Relaxed surfaces of MnZn3S4 (I-42m)

Miller indices refer to the conventional cell with roughly a = 5.5 Å, c = 10.9 Å. A slab's termination, or an adsorbate's site, needn't be the most stable one. Unless it was free, the lattice is the bulk crystal's, which may come from another functional.

A (110) slab (6 Mn, 24 S and 18 Zn atoms), relaxed in r2SCAN+U with the first 16 atoms held:
48
Lattice="6.6759 0 0 2.2386 12.5928 0 0 0 23.9801" pbc="T T F"
S 5.537 0.807 10.997
S 3.318 7.103 10.997
Zn 3.338 0 11.054
Zn 5.567 3.148 11.054
S 1.089 3.955 11.112
Zn 1.119 6.296 11.054
Zn 3.348 9.445 11.054
S 5.547 10.251 11.112
Mn 0 0 12.983
S 2.287 0.814 12.983
Zn 2.229 3.148 12.983
S 4.449 3.869 12.983
Mn 4.457 6.296 12.983
S 6.744 7.111 12.983
Zn 6.686 9.445 12.983
S 2.231 10.166 12.983
S 1.116 3.937 7.021
S 5.573 10.233 7.021
S 5.591 0.769 7.125
S 3.372 7.066 7.125
Zn 5.86 2.956 7.639
Zn 1.399 6.085 7.638
Zn 3.641 9.252 7.639
Zn 5.856 12.382 7.638
Zn 6.647 0.021 9.047
Mn 2.193 3.175 9.049
Zn 4.428 6.318 9.047
Mn 6.65 9.471 9.049
S 2.197 0.748 9.149
S 4.483 3.977 9.149
S 6.654 7.044 9.149
S 2.264 10.273 9.149
S 1.069 3.968 14.842
S 5.526 10.264 14.842
Zn 3.313 0.017 14.972
S 5.529 0.811 14.974
Zn 5.541 3.164 14.973
Zn 7.771 6.314 14.972
S 3.31 7.107 14.974
Zn 3.322 9.46 14.973
Zn 4.761 6.079 16.4
Zn 2.542 12.376 16.4
Mn 2.472 2.973 16.497
Mn 6.929 9.269 16.497
S 2.29 0.67 16.942
S 4.584 3.912 16.942
S 6.747 6.966 16.942
S 2.365 10.208 16.942

A (102) slab (12 Mn, 48 S and 36 Zn atoms), relaxed in r2SCAN+U:
96
Lattice="10.9098 0 0 5.4549 15.4201 0 0 0 24.0224" pbc="T T F"
S 3.993 7.695 7.014
S 9.447 7.695 7.014
S 4.119 0.09 7.088
S 9.574 0.09 7.088
S 4.105 3.879 7.116
S 9.56 3.879 7.116
S 4.158 11.492 7.059
S 9.613 11.492 7.059
Mn 8.446 13.488 7.54
Mn 13.901 13.488 7.54
Zn 8.484 9.631 7.639
Zn 13.939 9.631 7.639
Zn 3.032 1.977 7.664
Zn 8.487 1.977 7.664
Zn 3.02 5.774 7.655
Zn 8.475 5.774 7.655
Zn 5.369 0.009 9.027
Zn 10.824 0.009 9.027
Zn 5.391 3.863 9.039
Zn 10.846 3.863 9.039
Mn 5.373 7.713 8.993
Mn 10.828 7.713 8.993
Zn 5.366 11.579 9.028
Zn 10.821 11.579 9.028
S 1.26 1.932 9.107
S 6.715 1.932 9.107
S 6.77 9.695 9.149
S 12.225 9.695 9.149
S 6.781 5.741 9.172
S 12.236 5.741 9.172
S 6.697 13.507 9.175
S 12.152 13.507 9.175
S 4.069 3.916 11.023
S 9.524 3.916 11.023
S 3.999 7.726 11.044
S 9.454 7.726 11.044
S 9.429 11.573 10.955
S 14.884 11.573 10.955
S 9.524 15.379 11.015
S 14.979 15.379 11.015
Mn 2.656 1.937 11.109
Mn 8.111 1.937 11.109
Zn 2.664 5.796 11.114
Zn 8.119 5.796 11.114
Zn 8.107 9.642 11.086
Zn 13.562 9.642 11.086
Zn 8.102 13.509 11.076
Zn 13.557 13.509 11.076
Zn 5.374 0.007 12.945
Zn 10.829 0.007 12.945
Zn 5.38 3.873 12.936
Zn 10.835 3.873 12.936
Zn 5.392 7.72 12.909
Zn 10.847 7.72 12.909
Mn 5.384 11.58 12.913
Mn 10.839 11.58 12.913
S 6.727 5.79 12.979
S 12.182 5.79 12.979
S 6.796 9.6 12.999
S 12.251 9.6 12.999
S 6.797 13.558 13.006
S 12.252 13.558 13.006
S 1.247 1.943 13.068
S 6.702 1.943 13.068
S 3.969 0.009 14.846
S 9.424 0.009 14.846
S 4.043 3.821 14.873
S 9.498 3.821 14.873
S 4.054 7.775 14.851
S 9.508 7.775 14.851
S 9.443 11.584 14.915
S 14.898 11.584 14.915
Zn 2.64 1.937 14.994
Zn 8.094 1.937 14.994
Mn 2.645 5.804 15.031
Mn 8.1 5.804 15.031
Zn 8.118 9.653 14.983
Zn 13.573 9.653 14.983
Zn 8.096 13.506 14.994
Zn 13.551 13.506 14.994
Zn 5.756 3.886 16.383
Zn 11.211 3.886 16.383
Zn 5.748 7.743 16.367
Zn 11.203 7.743 16.367
Zn 5.759 11.54 16.358
Zn 11.214 11.54 16.358
Mn 0.265 0.031 16.479
Mn 5.72 0.031 16.479
S 6.832 9.638 16.906
S 12.287 9.638 16.906
S 6.845 13.427 16.933
S 12.3 13.427 16.933
S 1.431 2.026 16.964
S 6.886 2.026 16.964
S 6.72 5.821 17.009
S 12.175 5.821 17.009
